Relaxed structures: Cmc21 HfGeTe4(010) on Cmc21 Bi2GeO5(110)

2 cells of HfGeTe4(010) on 2 of Bi2GeO5(110), with [100] along [1-10]; the film is strained by +4.3% and −2.9% in the plane and −0.4% along its normal. The learned potential PET-MAD placed the film on the substrate, for up to three pairs of terminations. DFT then relaxed up to 6 Å on each side of the interface, with the rest of the substrate held and the rest of the film rigid, and the same atoms of each slab alone.

The interface (32 Bi, 28 Ge, 12 Hf, 80 O and 48 Te atoms), relaxed in r2SCAN+rVV10:
200
Lattice="0 8.3015 0 -10.712 0 0 0 0 60.48" pbc="T T F"
Bi -5.737 4.072 7.496
Bi -0.381 4.072 7.496
O -7.236 5.552 7.87
O -1.88 5.552 7.87
O -6.925 2.497 8.079
O -1.569 2.497 8.079
O -10.011 3.326 9.107
O -4.655 3.326 9.107
Ge -7.722 6.582 9.183
Ge -2.366 6.582 9.183
O -7.523 8.277 9.177
O -2.167 8.277 9.177
Bi -5.618 1.25 9.3
Bi -0.262 1.25 9.3
O -9.46 6.256 9.488
O -4.104 6.256 9.488
Bi -8.236 3.513 10.572
Bi -2.881 3.513 10.572
O -6.805 5.916 10.582
O -1.449 5.916 10.582
Ge -10.435 6.038 10.98
Ge -5.079 6.038 10.98
O -6.565 1.88 11.098
O -1.209 1.88 11.098
O -9.26 1.786 11.296
O -3.904 1.786 11.296
O -9.917 4.546 11.673
O -4.561 4.546 11.673
O -10.255 7.396 12.031
O -4.899 7.396 12.031
Bi -8.047 0.076 12.164
Bi -2.691 0.076 12.164
Bi -5.362 2.529 12.842
Bi -0.006 2.529 12.842
O -7.582 3.69 12.876
O -2.226 3.69 12.876
O -6.573 0.833 13.734
O -1.217 0.833 13.734
O -9.251 0.799 13.833
O -3.895 0.799 13.833
O -7.582 6.559 13.88
O -2.226 6.559 13.88
Ge -7.868 4.867 14.113
Ge -2.512 4.867 14.113
Bi -10.695 7.514 14.521
Bi -5.339 7.514 14.521
O -9.58 4.69 14.618
O -4.224 4.69 14.618
O -6.902 4.366 15.546
O -1.546 4.366 15.546
Bi -8.017 1.542 15.643
Bi -2.661 1.542 15.643
Ge -10.546 4.189 16.052
Ge -5.19 4.189 16.052
O -10.26 2.497 16.285
O -4.904 2.497 16.285
O -6.573 8.257 16.332
O -1.217 8.257 16.332
O -9.251 8.222 16.43
O -3.895 8.222 16.43
O -10.26 5.366 17.289
O -4.904 5.366 17.289
Bi -8.017 6.513 17.383
Bi -2.661 6.513 17.383
Bi -10.695 0.732 17.958
Bi -5.339 0.732 17.958
O -7.582 1.878 18.052
O -2.226 1.878 18.052
O -6.573 7.324 18.91
O -1.217 7.324 18.91
O -9.251 7.289 19.009
O -3.895 7.289 19.009
O -7.582 4.748 19.056
O -2.226 4.748 19.056
Ge -7.868 3.056 19.289
Ge -2.512 3.056 19.289
Bi -10.695 5.703 19.697
Bi -5.339 5.703 19.697
O -9.58 2.879 19.794
O -4.224 2.879 19.794
O -6.902 2.554 20.722
O -1.546 2.554 20.722
Bi -8.017 8.032 20.819
Bi -2.661 8.032 20.819
Ge -10.546 2.378 21.227
Ge -5.19 2.378 21.227
O -10.26 0.685 21.461
O -4.904 0.685 21.461
O -6.573 6.446 21.508
O -1.217 6.446 21.508
O -9.251 6.411 21.606
O -3.895 6.411 21.606
O -4.83 3.584 22.422
O -10.217 3.563 22.461
Bi -8.036 4.735 22.528
Bi -2.66 4.736 22.458
Bi -10.704 7.159 23.184
Bi -5.361 7.176 23.175
O -7.601 8.114 23.286
O -2.226 8.126 23.339
O -7.184 2.653 23.553
O -1.83 2.674 23.664
O -6.544 5.476 24.044
O -1.207 5.451 24.042
O -3.861 5.388 24.183
Ge -7.758 1.208 24.292
O -9.219 5.394 24.296
Ge -2.353 1.189 24.39
O -9.482 1.303 24.719
Bi -5.509 3.733 24.717
O -4.063 1.352 24.836
Bi -0.215 3.719 24.768
O -6.809 0.994 25.801
O -1.335 0.977 25.856
O -7.4 3.88 26.016
Bi -2.952 5.99 25.997
Bi -8.184 5.977 26.094
O -4.886 7.257 26.115
Ge -10.313 0.632 26.166
Ge -5.076 0.649 26.158
O -1.995 3.919 26.217
O -10.117 7.239 26.283
O -4.383 4.702 27.003
O -9.743 1.694 27.44
O -4.73 1.688 27.495
O -9.18 4.751 27.703
Bi -8.029 2.993 27.786
Bi -3.197 3.199 27.806
Te -0.592 5.128 29.363
Te -0.79 0.989 29.457
Te -2.994 5.136 30.828
Te -3.09 0.933 30.946
Te -8.709 7.214 31.048
Te -8.752 3.05 31.16
Hf -1.001 3.055 31.587
Hf -0.977 7.191 31.59
Ge -8.322 0.936 32.819
Ge -8.321 5.172 32.812
Te -5.53 3.048 32.85
Te -5.521 7.191 32.856
Te -0.169 0.968 33.547
Te -0.164 5.13 33.544
Ge -2.97 3.046 33.582
Ge -2.958 7.189 33.587
Hf -6.333 0.968 34.801
Hf -6.33 5.123 34.804
Te -3.375 0.968 35.29
Te -3.375 5.119 35.29
Te -8.382 3.052 35.567
Te -8.382 7.203 35.567
Te -6.002 3.037 36.931
Te -6.002 7.187 36.931
Te -0.649 3.026 37.553
Te -0.649 7.177 37.553
Te -3.027 3.067 38.919
Te -3.027 7.218 38.919
Te -8.727 0.959 39.199
Te -8.727 5.11 39.199
Hf -0.971 0.955 39.685
Hf -0.971 5.106 39.685
Te -5.524 0.956 40.9
Ge -8.341 3.05 40.908
Te -5.524 5.107 40.9
Ge -8.341 7.201 40.908
Ge -2.982 0.988 41.65
Te -0.175 3.028 41.657
Ge -2.982 5.139 41.65
Te -0.175 7.179 41.657
Hf -6.329 3.032 42.869
Hf -6.329 7.183 42.869
Te -3.375 3.043 43.358
Te -3.375 7.194 43.358
Te -8.382 0.977 43.635
Te -8.382 5.128 43.635
Te -6.002 0.961 44.999
Te -6.002 5.112 44.999
Te -0.649 0.951 45.622
Te -0.649 5.102 45.622
Te -3.027 0.992 46.987
Te -3.027 5.143 46.987
Te -8.727 3.034 47.268
Te -8.727 7.185 47.268
Hf -0.971 3.03 47.754
Hf -0.971 7.181 47.754
Ge -8.341 0.958 48.969
Te -5.525 3.036 48.955
Ge -8.341 5.109 48.969
Te -5.525 7.187 48.955
Te -0.168 0.958 49.72
Ge -2.983 3.043 49.715
Te -0.168 5.109 49.72
Ge -2.983 7.194 49.715
Hf -6.348 0.961 50.922
Hf -6.348 5.112 50.922
Te -3.355 0.966 51.429
Te -3.355 5.117 51.429
Te -8.403 3.039 51.744
Te -8.403 7.19 51.744
Te -5.982 3.037 53.009
Te -5.982 7.188 53.009

The strained slab of Cmc21 HfGeTe4(010) alone (12 Ge, 12 Hf and 48 Te atoms), relaxed in r2SCAN+rVV10:
72
Lattice="0 8.3015 0 -10.712 0 0 0 0 38.4" pbc="T T F"
Te -0.679 0.958 7.442
Te -0.679 5.108 7.442
Te -3.082 0.96 8.736
Te -3.082 5.111 8.736
Te -8.756 3.036 9.016
Te -8.756 7.187 9.016
Hf -1.03 3.034 9.544
Hf -1.03 7.185 9.543
Ge -8.356 0.961 10.729
Ge -8.356 5.112 10.729
Te -5.559 3.034 10.768
Te -5.559 7.185 10.768
Te -0.194 0.958 11.495
Ge -3.008 3.034 11.512
Te -0.194 5.109 11.495
Ge -3.008 7.185 11.512
Hf -6.371 0.96 12.723
Hf -6.371 5.111 12.723
Te -3.409 0.959 13.211
Te -3.409 5.11 13.211
Te -8.415 3.043 13.489
Te -8.415 7.194 13.489
Te -6.036 3.027 14.852
Te -6.036 7.178 14.852
Te -0.683 3.017 15.475
Te -0.683 7.168 15.475
Te -3.061 3.058 16.84
Te -3.061 7.209 16.84
Te -8.761 0.95 17.121
Te -8.761 5.101 17.121
Hf -1.004 0.946 17.607
Hf -1.004 5.096 17.607
Te -5.558 0.947 18.822
Ge -8.375 3.041 18.83
Te -5.558 5.097 18.822
Ge -8.375 7.192 18.83
Ge -3.016 0.979 19.572
Te -0.209 3.019 19.578
Ge -3.016 5.13 19.572
Te -0.209 7.17 19.578
Hf -6.363 3.023 20.791
Hf -6.363 7.173 20.791
Te -3.409 3.034 21.28
Te -3.409 7.185 21.28
Te -8.415 0.968 21.557
Te -8.415 5.118 21.557
Te -6.036 0.952 22.921
Te -6.036 5.103 22.921
Te -0.683 0.942 23.544
Te -0.683 5.093 23.544
Te -3.061 0.983 24.909
Te -3.061 5.133 24.909
Te -8.761 3.025 25.189
Te -8.761 7.176 25.189
Hf -1.004 3.021 25.675
Hf -1.004 7.172 25.675
Ge -8.375 0.949 26.891
Te -5.559 3.027 26.877
Ge -8.375 5.1 26.891
Te -5.559 7.177 26.877
Te -0.202 0.949 27.642
Ge -3.016 3.034 27.636
Te -0.202 5.099 27.642
Ge -3.016 7.184 27.636
Hf -6.381 0.952 28.843
Hf -6.381 5.103 28.843
Te -3.389 0.957 29.351
Te -3.389 5.108 29.351
Te -8.437 3.03 29.666
Te -8.437 7.181 29.666
Te -6.016 3.028 30.93
Te -6.016 7.179 30.93
